Relaxed crystal structures

In20Sn3N24 (P31m), relaxed in r2SCAN:
{"group": "P31m", "cell": {"a": 12.242, "c": 5.726}, "sites": [["In", "6d", 0.3296, 0.1648, 0], ["In", "3c", 0.4981, 0, 0.0041], ["In", "2b", "1/3", "2/3", 0.0077], ["Sn", "3c", 0.1633, 0, 0.5107], ["In", "3c", 0.667, 0, 0.5058], ["In", "6d", 0.4983, 0.166, 0.5095], ["N", "1a", 0, 0, 0.4102], ["N", "6d", 0.3258, 0.1607, 0.3824], ["N", "3c", 0.5004, 0, 0.3845], ["N", "2b", "1/3", "2/3", 0.3878], ["N", "3c", 0.1827, 0, 0.8591], ["N", "3c", 0.6651, 0, 0.8835], ["N", "6d", 0.5009, 0.1683, 0.8867]]}

In34WN36 (P3), relaxed in r2SCAN:
{"group": "P3", "cell": {"a": 6.148, "c": 34.175}, "sites": [["W", "1a", 0, 0, -0.0001], ["In", "1b", "1/3", "2/3", 0.0024], ["N", "1a", 0, 0, 0.0566], ["N", "1b", "1/3", "2/3", 0.0642], ["N", "1c", "2/3", "1/3", 0.0636], ["In", "3d", 0.3445, 0.0089, 0.0819], ["N", "3d", 0.3287, 0.9981, 0.1454], ["In", "1a", 0, 0, 0.1665], ["In", "1b", "1/3", "2/3", 0.1653], ["In", "1c", "2/3", "1/3", 0.1645], ["N", "1a", 0, 0, 0.2298], ["N", "1b", "1/3", "2/3", 0.2289], ["N", "1c", "2/3", "1/3", 0.2284], ["In", "3d", 0.3348, 0.0006, 0.2491], ["N", "3d", 0.3339, 0.0002, 0.3127], ["In", "1a", 0, 0, 0.3325], ["In", "1b", "1/3", "2/3", 0.3327], ["In", "1c", "2/3", "1/3", 0.3329], ["N", "1a", 0, 0, 0.3962], ["N", "1b", "1/3", "2/3", 0.3963], ["N", "1c", "2/3", "1/3", 0.3964], ["In", "3d", 0.3331, -0.0001, 0.4164], ["N", "3d", 0.3333, 0, 0.48], ["In", "1a", 0, 0, 0.5], ["In", "1b", "1/3", "2/3", 0.5], ["In", "1c", "2/3", "1/3", 0.5], ["N", "1a", 0, 0, 0.5636], ["N", "1b", "1/3", "2/3", 0.5636], ["N", "1c", "2/3", "1/3", 0.5636], ["In", "3d", 0.3331, -0.0001, 0.5836], ["N", "3d", 0.3329, -0.0002, 0.6473], ["In", "1a", 0, 0, 0.6675], ["In", "1b", "1/3", "2/3", 0.6673], ["In", "1c", "2/3", "1/3", 0.6671], ["N", "1a", 0, 0, 0.7312], ["N", "1b", "1/3", "2/3", 0.7309], ["N", "1c", "2/3", "1/3", 0.7306], ["In", "3d", 0.3348, 0.0007, 0.7509], ["N", "3d", 0.3362, 0.0014, 0.8145], ["In", "1a", 0, 0, 0.8334], ["In", "1b", "1/3", "2/3", 0.8346], ["In", "1c", "2/3", "1/3", 0.8355], ["N", "1a", 0, 0, 0.8962], ["N", "1b", "1/3", "2/3", 0.8981], ["N", "1c", "2/3", "1/3", 0.9003], ["In", "3d", 0.3287, 0.9982, 0.9181], ["N", "3d", 0.2329, 0.9251, 0.9794]]}

In18WN20 (Pmn21), relaxed in r2SCAN:
{"group": "Pmn2_1", "cell": {"a": 7.111, "b": 30.34, "c": 5.705}, "sites": [["W", "2a", 0, 0.0348, -0.0115], ["N", "2a", 0, 0.0429, 0.3099], ["N", "2a", 0, 0.9744, 0.9091], ["In", "4b", 0.2519, 0.0611, 0.4918], ["N", "4b", 0.2125, 0.0623, 0.8664], ["In", "4b", 0.2493, 0.1287, 0.0004], ["N", "4b", 0.254, 0.1291, 0.3793], ["In", "2a", 0, 0.1617, 0.4994], ["N", "2a", 0, 0.1631, 0.8796], ["In", "2a", 0, 0.8368, -0.0009], ["N", "2a", 0, 0.8384, 0.3797], ["In", "2a", 0, 0.2302, -0.0002], ["N", "2a", 0, 0.2296, 0.3803], ["In", "2a", 0, 0.7703, 0.4997], ["N", "2a", 0, 0.7695, 0.8797], ["In", "4b", 0.2491, 0.2637, 0.4996], ["N", "4b", 0.2507, 0.2636, 0.88], ["In", "4b", 0.2503, 0.3312, -0.0003], ["N", "4b", 0.2497, 0.3313, 0.38], ["In", "2a", 0, 0.365, 0.4997], ["N", "2a", 0, 0.3648, 0.88], ["In", "2a", 0, 0.6351, -0.0003], ["N", "2a", 0, 0.635, 0.3799], ["In", "2a", 0, 0.4325, -0.0003], ["N", "2a", 0, 0.4326, 0.3799], ["In", "2a", 0, 0.5675, 0.4997], ["N", "2a", 0, 0.5675, 0.88], ["In", "4b", 0.2501, 0.4662, 0.4997], ["N", "4b", 0.2499, 0.4662, 0.88]]}

In14WN16 (Pmn21), relaxed in r2SCAN:
{"group": "Pmn2_1", "cell": {"a": 7.115, "b": 24.196, "c": 5.7}, "sites": [["W", "2a", 0, 0.0436, 0.9886], ["N", "2a", 0, 0.0537, 0.3103], ["N", "2a", 0, 0.9679, 0.9092], ["In", "4b", 0.2519, 0.0766, 0.4918], ["N", "4b", 0.2124, 0.0781, 0.8667], ["In", "4b", 0.2493, 0.1614, 0.0003], ["N", "4b", 0.254, 0.1619, 0.3794], ["In", "2a", 0, 0.2027, 0.4992], ["N", "2a", 0, 0.2045, 0.8798], ["In", "2a", 0, 0.7954, 0.999], ["N", "2a", 0, 0.7974, 0.3799], ["In", "2a", 0, 0.2887, 0.9996], ["N", "2a", 0, 0.2879, 0.3804], ["In", "2a", 0, 0.7119, 0.4996], ["N", "2a", 0, 0.7109, 0.8798], ["In", "4b", 0.2492, 0.3307, 0.4995], ["N", "4b", 0.2507, 0.3306, 0.8801], ["In", "4b", 0.2502, 0.4153, 0.9996], ["N", "4b", 0.2498, 0.4155, 0.3801], ["In", "2a", 0, 0.4577, 0.4996], ["N", "2a", 0, 0.4575, 0.8802], ["In", "2a", 0, 0.5424, 0.9995], ["N", "2a", 0, 0.5424, 0.38]]}

In18WN20 (P21/m), relaxed in r2SCAN:
{"group": "P2_1/m", "cell": {"a": 30.333, "b": 7.116, "c": 5.717, "beta": 90.75}, "sites": [["W", "2e", 0.0338, 0.25, 0.1737], ["N", "2e", 0.0411, 0.25, 0.8513], ["N", "2e", 0.0256, 0.75, 0.7345], ["In", "4f", 0.0604, 0.4994, 0.6689], ["N", "4f", 0.062, 0.4615, 0.2943], ["In", "4f", 0.1282, 0.499, 0.164], ["N", "4f", 0.1285, 0.5033, 0.7858], ["In", "2e", 0.1611, 0.25, 0.6672], ["N", "2e", 0.1626, 0.25, 0.2878], ["In", "2e", 0.1623, 0.75, 0.6678], ["N", "2e", 0.1608, 0.75, 0.2876], ["In", "2e", 0.2296, 0.25, 0.1718], ["N", "2e", 0.229, 0.25, 0.7918], ["In", "2e", 0.229, 0.75, 0.1718], ["N", "2e", 0.2297, 0.75, 0.7923], ["In", "4f", 0.2629, 0.4994, 0.6741], ["N", "4f", 0.2629, 0.5009, 0.2944], ["In", "4f", 0.3305, 0.5004, 0.179], ["N", "4f", 0.3305, 0.4998, 0.7992], ["In", "2e", 0.3639, 0.25, 0.6804], ["N", "2e", 0.364, 0.25, 0.3012], ["In", "2e", 0.3638, 0.75, 0.6804], ["N", "2e", 0.3641, 0.75, 0.3013], ["In", "2e", 0.4318, 0.25, 0.1864], ["N", "2e", 0.4315, 0.25, 0.8076], ["In", "2e", 0.4319, 0.75, 0.1864], ["N", "2e", 0.4315, 0.75, 0.8076], ["In", "4f", 0.4643, 0.5001, 0.6923], ["N", "4f", 0.4644, 0.4999, 0.3062]]}

Li3In17N18 (Cm), relaxed in r2SCAN:
{"group": "Cm", "cell": {"a": 6.121, "b": 10.712, "c": 17.143, "beta": 90.13}, "sites": [["Li", "2a", 0, 0, 0], ["Li", "4b", 0.1061, 0.1049, 0.8937], ["In", "2a", 0.3625, 0, 0.0929], ["In", "4b", 0.3553, 0.3258, 0.0955], ["N", "2a", 0.0213, 0, 0.1296], ["N", "4b", 0.0245, 0.336, 0.137], ["In", "2a", 0.0245, 0, 0.2578], ["In", "4b", 0.0246, 0.3342, 0.2632], ["N", "2a", 0.3561, 0, 0.3016], ["N", "4b", 0.3615, 0.3344, 0.3008], ["In", "2a", 0.358, 0, 0.4283], ["In", "4b", 0.3611, 0.3343, 0.4277], ["N", "2a", 0.025, 0, 0.4691], ["N", "4b", 0.0256, 0.3331, 0.4669], ["In", "2a", 0.0267, 0, 0.5959], ["In", "4b", 0.0268, 0.3328, 0.5938], ["N", "2a", 0.3644, 0, 0.6336], ["N", "4b", 0.3607, 0.3328, 0.6345], ["In", "2a", 0.3643, 0, 0.7602], ["In", "4b", 0.358, 0.3357, 0.7613], ["N", "2a", 0.032, 0, 0.8016], ["N", "4b", 0.0247, 0.3313, 0.8044], ["In", "4b", 0.0419, 0.3428, 0.9334], ["N", "2a", 0.3347, 0, 0.9646], ["N", "4b", 0.3773, 0.3317, 0.9692]]}

Li3In17N18 (Pm), relaxed in r2SCAN:
{"group": "Pm", "cell": {"a": 6.15, "b": 10.654, "c": 17.153, "beta": 90.02}, "sites": [["Li", "1a", 0.025, 0, 0.003], ["Li", "2c", 0.1311, 0.111, 0.8923], ["Li", "1a", 0.7955, 0, 0.8934], ["Li", "1b", 0.5137, 0.5, 1.0105], ["Li", "1b", 0.5174, 0.5, 0.8983], ["In", "1a", 0.3686, 0, 0.0917], ["In", "1b", 0.8613, 0.5, 0.0984], ["In", "2c", 0.3449, 0.3275, 0.0977], ["In", "2c", 0.8515, 0.1719, 0.094], ["N", "1a", 0.0243, 0, 0.1284], ["N", "1b", 0.5168, 0.5, 0.1329], ["N", "2c", 0.0173, 0.3326, 0.1396], ["N", "2c", 0.523, 0.1657, 0.1366], ["In", "1a", 0.0218, 0, 0.257], ["In", "1b", 0.5196, 0.5, 0.2603], ["In", "2c", 0.0197, 0.333, 0.2656], ["In", "2c", 0.5213, 0.1662, 0.2632], ["N", "1a", 0.351, 0, 0.301], ["N", "1b", 0.8507, 0.5, 0.3031], ["N", "2c", 0.3557, 0.3337, 0.3024], ["N", "2c", 0.8553, 0.164, 0.3015], ["In", "1a", 0.352, 0, 0.4277], ["In", "1b", 0.851, 0.5, 0.4301], ["In", "2c", 0.3558, 0.3344, 0.4295], ["In", "2c", 0.8549, 0.1651, 0.4282], ["N", "1a", 0.0214, 0, 0.4696], ["N", "1b", 0.5201, 0.5, 0.4717], ["N", "2c", 0.0204, 0.3325, 0.4673], ["N", "2c", 0.5211, 0.1659, 0.4674], ["In", "1a", 0.0205, 0, 0.596], ["In", "1b", 0.5215, 0.5, 0.6], ["In", "2c", 0.0217, 0.333, 0.5942], ["In", "2c", 0.5201, 0.1664, 0.594], ["N", "1a", 0.3544, 0, 0.6353], ["N", "1b", 0.8603, 0.5, 0.6345], ["N", "2c", 0.3528, 0.3305, 0.6346], ["N", "2c", 0.8527, 0.1668, 0.635], ["In", "1a", 0.3532, 0, 0.7611], ["In", "1b", 0.8593, 0.5, 0.7622], ["In", "2c", 0.3558, 0.3333, 0.7621], ["In", "2c", 0.8506, 0.1684, 0.7608], ["N", "1a", 0.0177, 0, 0.8065], ["N", "1b", 0.5245, 0.5, 0.789], ["N", "2c", 0.0234, 0.3309, 0.8052], ["N", "2c", 0.5188, 0.1648, 0.8063], ["In", "2c", 0.0147, 0.344, 0.9337], ["In", "2c", 0.5271, 0.1807, 0.9355], ["N", "1a", 0.3467, 0, 0.9635], ["N", "1b", 0.8258, 0.5, 0.9723], ["N", "2c", 0.353, 0.3436, 0.9713], ["N", "2c", 0.8685, 0.1589, 0.9656]]}

Li3In17N18 (Cm), relaxed in r2SCANh:
{"group": "Cm", "cell": {"a": 6.104, "b": 10.678, "c": 17.075, "beta": 90.13}, "sites": [["Li", "2a", 0, 0, 0], ["Li", "4b", 0.1053, 0.1044, 0.8938], ["In", "2a", 0.3621, 0, 0.0931], ["In", "4b", 0.3551, 0.326, 0.0956], ["N", "2a", 0.0211, 0, 0.1297], ["N", "4b", 0.0242, 0.3359, 0.1369], ["In", "2a", 0.0243, 0, 0.258], ["In", "4b", 0.0243, 0.3342, 0.2632], ["N", "2a", 0.356, 0, 0.3015], ["N", "4b", 0.3611, 0.3344, 0.3008], ["In", "2a", 0.3578, 0, 0.4284], ["In", "4b", 0.3608, 0.3343, 0.4278], ["N", "2a", 0.0249, 0, 0.4691], ["N", "4b", 0.0254, 0.3331, 0.4669], ["In", "2a", 0.0266, 0, 0.596], ["In", "4b", 0.0267, 0.3328, 0.5938], ["N", "2a", 0.3642, 0, 0.6336], ["N", "4b", 0.3605, 0.3328, 0.6344], ["In", "2a", 0.3642, 0, 0.7602], ["In", "4b", 0.358, 0.3356, 0.7613], ["N", "2a", 0.0319, 0, 0.8013], ["N", "4b", 0.0247, 0.3314, 0.8042], ["In", "4b", 0.0414, 0.3426, 0.9333], ["N", "2a", 0.3354, 0, 0.9647], ["N", "4b", 0.3764, 0.3315, 0.9692]]}

In18MoN20 (Pmn21), relaxed in r2SCAN:
{"group": "Pmn2_1", "cell": {"a": 7.111, "b": 30.318, "c": 5.704}, "sites": [["Mo", "2a", 0, 0.0347, 0.9875], ["N", "2a", 0, 0.0426, 0.3076], ["N", "2a", 0, 0.9745, 0.9069], ["In", "4b", 0.2516, 0.0607, 0.4911], ["N", "4b", 0.2121, 0.0621, 0.8661], ["In", "4b", 0.2491, 0.1285, 0.0003], ["N", "4b", 0.2538, 0.1288, 0.3791], ["In", "2a", 0, 0.1614, 0.4993], ["N", "2a", 0, 0.1629, 0.8795], ["In", "2a", 0, 0.8372, 0.9991], ["N", "2a", 0, 0.8387, 0.3797], ["In", "2a", 0, 0.23, 0.9998], ["N", "2a", 0, 0.2294, 0.3803], ["In", "2a", 0, 0.7705, 0.4997], ["N", "2a", 0, 0.7697, 0.8797], ["In", "4b", 0.2492, 0.2635, 0.4996], ["N", "4b", 0.2508, 0.2635, 0.88], ["In", "4b", 0.2503, 0.3311, 0.9997], ["N", "4b", 0.2498, 0.3312, 0.38], ["In", "2a", 0, 0.3649, 0.4997], ["N", "2a", 0, 0.3647, 0.88], ["In", "2a", 0, 0.6352, 0.9996], ["N", "2a", 0, 0.6351, 0.3799], ["In", "2a", 0, 0.4324, 0.9996], ["N", "2a", 0, 0.4325, 0.38], ["In", "2a", 0, 0.5675, 0.4997], ["N", "2a", 0, 0.5676, 0.88], ["In", "4b", 0.2501, 0.4662, 0.4996], ["N", "4b", 0.2499, 0.4662, 0.88]]}

Li3In17N18 (Pm), relaxed in r2SCAN:
{"group": "Pm", "cell": {"a": 6.123, "b": 10.711, "c": 17.149, "beta": 90.15}, "sites": [["Li", "1a", 0, 0, 0.001], ["Li", "2c", 0.1033, 0.103, 0.8934], ["Li", "1a", -0.0009, 0, 0.3327], ["Li", "2c", 0.1027, 0.1028, 0.2234], ["In", "1a", 0.3642, 0, 0.0884], ["In", "1b", 0.857, 0.5, 0.0994], ["In", "2c", 0.356, 0.3331, 0.0958], ["In", "2c", 0.8493, 0.1716, 0.0952], ["N", "1a", 0.026, 0, 0.1278], ["N", "1b", 0.5208, 0.5, 0.1364], ["N", "2c", 0.0238, 0.3328, 0.1396], ["N", "2c", 0.5173, 0.166, 0.1364], ["In", "1b", 0.5186, 0.5, 0.2629], ["In", "2c", 0.0204, 0.3379, 0.2671], ["In", "2c", 0.5379, 0.1615, 0.2641], ["N", "1a", 0.3327, 0, 0.2955], ["N", "1b", 0.8512, 0.5, 0.3058], ["N", "2c", 0.3606, 0.331, 0.3023], ["N", "2c", 0.871, 0.1647, 0.3021], ["In", "1a", 0.3617, 0, 0.4242], ["In", "1b", 0.854, 0.5, 0.4321], ["In", "2c", 0.3566, 0.3341, 0.4286], ["In", "2c", 0.854, 0.1739, 0.4291], ["N", "1a", 0.0203, 0, 0.4622], ["N", "1b", 0.5204, 0.5, 0.4709], ["N", "2c", 0.0246, 0.3355, 0.4709], ["N", "2c", 0.5201, 0.1667, 0.4677], ["In", "1a", 0.0229, 0, 0.5906], ["In", "1b", 0.5227, 0.5, 0.5976], ["In", "2c", 0.0243, 0.334, 0.5973], ["In", "2c", 0.5218, 0.1672, 0.5943], ["N", "1a", 0.3569, 0, 0.6317], ["N", "1b", 0.8583, 0.5, 0.6377], ["N", "2c", 0.3589, 0.3329, 0.637], ["N", "2c", 0.8579, 0.1657, 0.633], ["In", "1a", 0.3576, 0, 0.7581], ["In", "1b", 0.8596, 0.5, 0.7645], ["In", "2c", 0.3586, 0.3331, 0.7639], ["In", "2c", 0.8559, 0.1632, 0.7597], ["N", "1a", 0.0283, 0, 0.8013], ["N", "1b", 0.5241, 0.5, 0.8038], ["N", "2c", 0.0228, 0.3302, 0.8042], ["N", "2c", 0.5228, 0.1656, 0.8015], ["In", "1b", 0.52, 0.5, 0.9306], ["In", "2c", 0.0202, 0.3379, 0.9323], ["In", "2c", 0.5405, 0.1621, 0.929], ["N", "1a", 0.3372, 0, 0.9606], ["N", "1b", 0.8538, 0.5, 0.9729], ["N", "2c", 0.3603, 0.3304, 0.9688], ["N", "2c", 0.8709, 0.1656, 0.9689]]}
